Relaxed surfaces of Tb3Pd3Ga8 (Immm)

Miller indices refer to the conventional cell with roughly a = 4.2 Å, b = 9.8 Å, c = 12.3 Å. A slab's termination, or an adsorbate's site, needn't be the most stable one. Unless it was free, the lattice is the bulk crystal's, which may come from another functional.

A (001) slab (16 Ga, 6 Pd and 6 Tb atoms), relaxed in RPBE:
28
Lattice="4.2897 0 0 0 9.9815 0 0 0 26.2025" pbc="T T F"
Tb 0 0 7.844
Ga 0 3.711 8.002
Ga 0 6.27 8.002
Ga 2.145 2.193 8.17
Ga 2.145 7.788 8.17
Pd 2.145 0 9.894
Pd 0 2.1 10.045
Tb 2.145 4.991 9.952
Pd 0 7.882 10.045
Ga 2.145 2.17 11.539
Ga 2.145 7.811 11.539
Ga 0 3.706 12.075
Ga 0 6.275 12.075
Tb 0 0 12.275
Tb 2.145 4.991 13.927
Ga 2.145 1.284 14.128
Ga 2.145 8.697 14.128
Ga 0 2.821 14.664
Ga 0 7.161 14.664
Pd 2.145 2.891 16.157
Pd 2.145 7.09 16.157
Tb 0 0 16.25
Pd 0 4.991 16.308
Ga 0 2.797 18.033
Ga 0 7.184 18.033
Ga 2.145 1.279 18.2
Ga 2.145 8.702 18.2
Tb 2.145 4.991 18.359

A (001) slab with H added as an adsorbate (32 Ga, 1 H, 12 Pd and 12 Tb atoms), relaxed in RPBE with the first 38 atoms held:
57
Lattice="8.5794 0 0 0 9.9815 0 0 0 26.2025" pbc="T T F"
Tb 0 0 6.594
Tb 4.29 0 6.594
Ga 0 3.711 6.752
Ga 4.29 3.711 6.752
Ga 0 6.27 6.752
Ga 4.29 6.27 6.752
Ga 2.145 2.193 6.92
Ga 6.435 2.193 6.92
Ga 2.145 7.788 6.92
Ga 6.435 7.788 6.92
Pd 2.145 0 8.644
Pd 6.435 0 8.644
Tb 2.145 4.991 8.702
Tb 6.435 4.991 8.702
Pd 0 2.1 8.795
Pd 4.29 2.1 8.795
Pd 0 7.882 8.795
Pd 4.29 7.882 8.795
Ga 2.145 2.17 10.289
Ga 6.435 2.17 10.289
Ga 2.145 7.811 10.289
Ga 6.435 7.811 10.289
Ga 0 3.706 10.825
Ga 4.29 3.706 10.825
Ga 0 6.275 10.825
Ga 4.29 6.275 10.825
Tb 0 0 11.025
Tb 4.29 0 11.025
Tb 2.145 4.991 12.677
Tb 6.435 4.991 12.677
Ga 2.145 1.284 12.878
Ga 6.435 1.284 12.878
Ga 2.145 8.697 12.878
Ga 6.435 8.697 12.878
Ga 0 2.821 13.414
Ga 4.29 2.821 13.414
Ga 0 7.161 13.414
Ga 4.29 7.161 13.414
Pd 2.147 2.906 14.904
Pd 6.432 2.905 14.904
Pd 2.171 7.086 14.948
Pd 6.408 7.086 14.948
Tb 0 0.04 14.965
Tb 4.29 0.027 15.024
Pd 4.29 4.977 14.983
Pd 0 5.012 15.104
Ga 4.29 7.378 16.653
Ga 0 2.825 16.817
Ga 4.289 2.794 16.799
Ga 0 7.169 16.835
Ga 2.131 1.326 16.968
Ga 6.449 1.327 16.968
Ga 2.06 8.761 16.951
Ga 6.52 8.762 16.951
Tb 2.208 4.993 17.113
Tb 6.372 4.993 17.113
H 4.29 6.149 17.89

A (001) slab with H added as an adsorbate (32 Ga, 1 H, 12 Pd and 12 Tb atoms), relaxed in RPBE with the first 38 atoms held:
57
Lattice="8.5794 0 0 0 9.9815 0 0 0 26.2025" pbc="T T F"
Tb 0 0 6.594
Tb 4.29 0 6.594
Ga 0 3.711 6.752
Ga 4.29 3.711 6.752
Ga 0 6.27 6.752
Ga 4.29 6.27 6.752
Ga 2.145 2.193 6.92
Ga 6.435 2.193 6.92
Ga 2.145 7.788 6.92
Ga 6.435 7.788 6.92
Pd 2.145 0 8.644
Pd 6.435 0 8.644
Tb 2.145 4.991 8.702
Tb 6.435 4.991 8.702
Pd 0 2.1 8.795
Pd 4.29 2.1 8.795
Pd 0 7.882 8.795
Pd 4.29 7.882 8.795
Ga 2.145 2.17 10.289
Ga 6.435 2.17 10.289
Ga 2.145 7.811 10.289
Ga 6.435 7.811 10.289
Ga 0 3.706 10.825
Ga 4.29 3.706 10.825
Ga 0 6.275 10.825
Ga 4.29 6.275 10.825
Tb 0 0 11.025
Tb 4.29 0 11.025
Tb 2.145 4.991 12.677
Tb 6.435 4.991 12.677
Ga 2.145 1.284 12.878
Ga 6.435 1.284 12.878
Ga 2.145 8.697 12.878
Ga 6.435 8.697 12.878
Ga 0 2.821 13.414
Ga 4.29 2.821 13.414
Ga 0 7.161 13.414
Ga 4.29 7.161 13.414
Pd 2.144 2.883 14.904
Pd 6.434 2.886 14.91
Pd 6.434 7.073 14.871
Pd 0.012 4.969 15.044
Pd 4.277 4.969 15.045
Pd 2.144 7.218 15.033
Tb 0.033 9.966 15.015
Tb 4.257 9.966 15.015
Ga 4.317 7.155 16.64
Ga 8.553 7.155 16.642
Ga 4.292 2.781 16.818
Ga 8.578 2.781 16.818
Ga 6.435 1.252 16.92
Ga 6.435 8.684 16.944
Ga 2.146 1.313 16.963
Tb 2.144 4.955 17.1
Tb 6.435 4.973 17.105
Ga 2.146 8.722 17.213
H 2.146 8.283 18.743
